Relaxed structures from a DFT study of the reaction Si2H6(g) → SiH3* + SiH3* (dissociative adsorption) at two neighbouring atoms of a step's edge (bare C and bare C) on otherwise H-covered 4H-SiC(0001) with bilayer steps

They can include metastable forms and reference structures, such as a clean host or a free molecule. Learned potentials proposed many of the starting structures, and made any amorphous part.

A slab (C80H68Si82), relaxed in r2SCAN+rVV10 with the first 96 atoms held:
230
Lattice="12.2996 0 0 0 21.3035 0 0 0 22.5" pbc="T T F"
H 0 1.775 6
H 3.075 1.775 6
H 6.15 1.775 6
H 9.225 1.775 6
H 1.537 4.438 6
H 4.612 4.438 6
H 7.687 4.438 6
H 10.762 4.438 6
H 0 7.101 6
H 3.075 7.101 6
H 6.15 7.101 6
H 9.225 7.101 6
H 1.537 9.764 6
H 4.612 9.764 6
H 7.687 9.764 6
H 10.762 9.764 6
H 0 12.427 6
H 3.075 12.427 6
H 6.15 12.427 6
H 9.225 12.427 6
H 1.537 15.09 6
H 4.612 15.09 6
H 7.687 15.09 6
H 10.762 15.09 6
H 0 17.753 6
H 3.075 17.753 6
H 6.15 17.753 6
H 9.225 17.753 6
H 1.537 20.416 6
H 4.612 20.416 6
H 7.687 20.416 6
H 10.762 20.416 6
C 0 1.775 7.08
C 3.075 1.775 7.08
C 6.15 1.775 7.08
C 9.225 1.775 7.08
C 1.537 4.438 7.08
C 4.612 4.438 7.08
C 7.687 4.438 7.08
C 10.762 4.438 7.08
C 0 7.101 7.08
C 3.075 7.101 7.08
C 6.15 7.101 7.08
C 9.225 7.101 7.08
C 1.537 9.764 7.08
C 4.612 9.764 7.08
C 7.687 9.764 7.08
C 10.762 9.764 7.08
C 0 12.427 7.08
C 3.075 12.427 7.08
C 6.15 12.427 7.08
C 9.225 12.427 7.08
C 1.537 15.09 7.08
C 4.612 15.09 7.08
C 7.687 15.09 7.08
C 10.762 15.09 7.08
C 0 17.753 7.08
C 3.075 17.753 7.08
C 6.15 17.753 7.08
C 9.225 17.753 7.08
C 1.537 20.416 7.08
C 4.612 20.416 7.08
C 7.687 20.416 7.08
C 10.762 20.416 7.08
Si 0 0 7.707
Si 3.075 0 7.707
Si 6.15 0 7.707
Si 9.225 0 7.707
Si 1.537 2.663 7.707
Si 4.612 2.663 7.707
Si 7.687 2.663 7.707
Si 10.762 2.663 7.707
Si 0 5.326 7.707
Si 3.075 5.326 7.707
Si 6.15 5.326 7.707
Si 9.225 5.326 7.707
Si 1.537 7.989 7.707
Si 4.612 7.989 7.707
Si 7.687 7.989 7.707
Si 10.762 7.989 7.707
Si 0 10.652 7.707
Si 3.075 10.652 7.707
Si 6.15 10.652 7.707
Si 9.225 10.652 7.707
Si 1.537 13.315 7.707
Si 4.612 13.315 7.707
Si 7.687 13.315 7.707
Si 10.762 13.315 7.707
Si 0 15.978 7.707
Si 3.075 15.978 7.707
Si 6.15 15.978 7.707
Si 9.225 15.978 7.707
Si 1.537 18.641 7.707
Si 4.612 18.641 7.707
Si 7.687 18.641 7.707
Si 10.762 18.641 7.707
C 0 0.004 9.546
C 3.076 0.004 9.546
C 6.15 0.004 9.546
C 9.224 0.004 9.546
C 1.538 2.645 9.577
C 4.613 2.648 9.578
C 7.686 2.648 9.578
C 10.761 2.645 9.578
C 0 5.29 9.599
C 3.077 5.294 9.598
C 6.15 5.302 9.598
C 9.223 5.294 9.598
C 1.537 7.96 9.597
C 4.61 7.991 9.625
C 7.688 7.991 9.623
C 10.763 7.96 9.597
C 0 10.641 9.607
C 3.072 10.647 9.618
C 6.149 10.65 9.63
C 9.228 10.645 9.615
C 1.533 13.324 9.59
C 4.605 13.327 9.579
C 7.695 13.324 9.587
C 10.77 13.324 9.588
C 0 15.997 9.6
C 3.074 15.996 9.6
C 6.151 15.993 9.601
C 9.226 15.995 9.6
C 1.538 18.676 9.649
C 4.613 18.675 9.649
C 7.687 18.675 9.649
C 10.762 18.676 9.649
Si 0 1.752 10.171
Si 3.076 1.753 10.172
Si 6.15 1.753 10.172
Si 9.223 1.753 10.172
Si 1.539 4.395 10.227
Si 4.614 4.399 10.227
Si 7.685 4.399 10.227
Si 10.761 4.395 10.228
Si 0 7.056 10.229
Si 3.076 7.062 10.228
Si 6.149 7.074 10.232
Si 9.222 7.063 10.228
Si 1.534 9.734 10.237
Si 10.765 9.734 10.237
Si 0.001 12.426 10.204
Si 3.07 12.437 10.193
Si 6.146 12.447 10.183
Si 9.236 12.434 10.192
Si 1.536 15.102 10.213
Si 4.611 15.1 10.211
Si 7.689 15.1 10.214
Si 10.764 15.101 10.212
Si 0 17.772 10.245
Si 3.075 17.771 10.245
Si 6.15 17.77 10.245
Si 9.225 17.771 10.245
Si 4.606 9.78 10.307
Si 7.692 9.779 10.302
Si 1.538 20.494 10.256
Si 4.613 20.493 10.256
Si 7.687 20.493 10.256
Si 10.762 20.494 10.256
H 6.123 12.534 11.645
H 0 12.459 11.696
H 3.058 12.491 11.679
H 9.279 12.478 11.677
H 1.536 15.089 11.704
H 4.612 15.081 11.701
H 7.689 15.085 11.704
H 10.763 15.087 11.703
H 0 17.737 11.737
H 3.075 17.736 11.736
H 6.15 17.735 11.736
H 9.225 17.736 11.736
C 0 1.578 12.047
C 3.076 1.581 12.047
C 6.15 1.581 12.047
C 9.223 1.581 12.047
C 1.537 4.278 12.113
C 4.614 4.286 12.115
C 7.685 4.286 12.114
C 10.761 4.279 12.114
C -0.001 6.965 12.116
C 3.072 6.963 12.109
C 6.15 6.988 12.108
C 9.225 6.968 12.11
C 1.528 9.597 12.101
C 10.769 9.6 12.103
C 4.596 9.691 12.233
C 7.7 9.697 12.221
Si 1.538 0.512 12.346
Si 4.613 0.512 12.346
Si 7.686 0.512 12.346
Si 10.761 0.512 12.345
H 1.517 10.605 12.532
H 10.784 10.609 12.532
Si -0.001 3.351 12.717
Si 3.077 3.354 12.717
Si 6.15 3.355 12.718
Si 9.222 3.355 12.718
Si 1.535 6.063 12.73
Si 4.616 6.076 12.728
Si 7.684 6.076 12.727
Si 10.762 6.065 12.73
Si 3.052 8.719 12.747
Si 9.242 8.726 12.748
Si 12.298 8.737 12.739
Si 6.151 8.748 12.779
H 7.417 12.464 13.102
H 5.073 12.365 13.267
Si 4.372 11.093 13.521
Si 7.916 11.13 13.474
H 2.941 11.422 13.716
H 1.538 21.194 13.697
H 4.613 21.195 13.697
H 7.686 21.196 13.697
H 10.761 21.193 13.696
H 9.347 11.298 13.825
H -0.001 3.343 14.207
H 3.078 3.346 14.208
H 6.15 3.346 14.208
H 9.221 3.346 14.208
H 1.54 6.078 14.221
H 4.617 6.095 14.219
H 7.683 6.095 14.218
H 10.757 6.08 14.221
H 3.012 8.693 14.238
H 9.267 8.693 14.24
H 0 8.754 14.229
H 6.16 8.629 14.26
H 7.238 10.708 14.723
H 4.842 10.55 14.816
